Relaxed crystal structures

RbK4Cl5 (C2/m), relaxed in r2SCAN+rVV10:
{"group": "C2/m", "cell": {"a": 23.075, "b": 6.255, "c": 9.935, "beta": 105.05}, "sites": [["Rb", "4i", 0.9519, 0.5, 0.278], ["K", "4i", 0.1501, 0.5, 0.192], ["K", "4i", 0.0887, 0, 0.4365], ["K", "4i", 0.8207, 0, 0.0942], ["K", "4i", 0.2747, 0, 0.3666], ["Cl", "4i", 0.9512, 0, 0.2879], ["Cl", "4i", 0.144, 0, 0.1844], ["Cl", "4i", 0.0934, 0.5, 0.4396], ["Cl", "4i", 0.815, 0.5, 0.0868], ["Cl", "4i", 0.2786, 0.5, 0.3722]]}

RbCl3 (P4/mmm), relaxed in r2SCAN+rVV10:
{"group": "P4/mmm", "cell": {"a": 4.507, "c": 7.733}, "sites": [["Rb", "1c", 0.5, 0.5, 0], ["Cl", "1a", 0, 0, 0], ["Cl", "2g", 0, 0, 0.3656]]}

Rb2K7Cl11 (P-1), relaxed in r2SCAN+rVV10:
{"group": "P-1", "cell": {"a": 4.519, "b": 6.273, "c": 22.629, "alpha": 81.22, "beta": 89.47, "gamma": 91.4}, "sites": [["Rb", "2i", -0.0713, 0.7768, 0.3971], ["K", "1a", 0, 0, 0], ["K", "2i", 0.4966, 0.4464, 0.0967], ["K", "2i", -0.0207, 0.8923, 0.1946], ["K", "2i", 0.499, 0.3397, 0.29], ["Cl", "1c", 0, 0.5, 0], ["Cl", "2i", 0.4906, 0.9461, 0.0973], ["Cl", "2i", -0.0045, 0.393, 0.1933], ["Cl", "2i", 0.461, 0.8376, 0.292], ["Cl", "2i", 0.0121, 0.2791, 0.3845], ["Cl", "2i", 0.3686, 0.4288, 0.468]]}

Rb2K7Cl11 (P2/m), relaxed in r2SCAN+rVV10:
{"group": "P2/m", "cell": {"a": 4.5, "b": 6.2, "c": 23.708, "beta": 91.75}, "sites": [["Rb", "2m", 1.0697, 0, 0.3788], ["K", "1a", 0, 0, 0], ["K", "2n", 0.5141, 0.5, 0.091], ["K", "2m", 0.0316, 0, 0.1858], ["K", "2n", 0.5405, 0.5, 0.2724], ["Cl", "1b", 0, 0.5, 0], ["Cl", "2m", 0.5156, 0, 0.0929], ["Cl", "2n", 0.0278, 0.5, 0.1816], ["Cl", "2m", 0.5493, 0, 0.2798], ["Cl", "2n", 0.0516, 0.5, 0.3585], ["Cl", "2n", 0.3772, 0.5, 0.461]]}

RbK3Cl5 (C2/m), relaxed in r2SCAN+rVV10:
{"group": "C2/m", "cell": {"a": 32.108, "b": 4.413, "c": 8.948, "beta": 95.2}, "sites": [["Rb", "4i", 0.0995, 0.5, 0.5719], ["K", "4i", 0.1014, 0.5, 0.0789], ["K", "4i", 0.2008, 0, 0.3583], ["K", "4i", 0.2031, 0, 0.8602], ["Cl", "4i", 0.0281, 0, 0.9481], ["Cl", "4i", 0.1067, 0, 0.8326], ["Cl", "4i", 0.1039, 0, 0.319], ["Cl", "4i", 0.2, 0.5, 0.1079], ["Cl", "4i", 0.2013, 0.5, 0.6098]]}

RbTl4Cl5 (C2/m), relaxed in r2SCAN+rVV10:
{"group": "C2/m", "cell": {"a": 22.534, "b": 6.307, "c": 9.891, "beta": 105.34}, "sites": [["Rb", "4i", 0.9574, 0.5, 0.2545], ["Tl", "4i", 0.1222, 0.5, 0.173], ["Tl", "4i", 0.0976, 0, 0.4629], ["Tl", "4i", 0.8242, 0, 0.1019], ["Tl", "4i", 0.2677, 0, 0.3495], ["Cl", "4i", 0.9665, 0, 0.2897], ["Cl", "4i", 0.1327, 0, 0.1672], ["Cl", "4i", 0.0915, 0.5, 0.4687], ["Cl", "4i", 0.815, 0.5, 0.0719], ["Cl", "4i", 0.2468, 0.5, 0.341]]}

RbK3Cl5 (C2/m), relaxed in r2SCAN:
{"group": "C2/m", "cell": {"a": 32.762, "b": 4.46, "c": 9.007, "beta": 93.66}, "sites": [["Rb", "4i", 0.1021, 0.5, 0.5869], ["K", "4i", 0.1031, 0.5, 0.093], ["K", "4i", 0.2014, 0, 0.3627], ["K", "4i", 0.2036, 0, 0.865], ["Cl", "4i", 0.0288, 0, 0.9549], ["Cl", "4i", 0.1083, 0, 0.8477], ["Cl", "4i", 0.1058, 0, 0.3329], ["Cl", "4i", 0.2007, 0.5, 0.1126], ["Cl", "4i", 0.2021, 0.5, 0.6146]]}
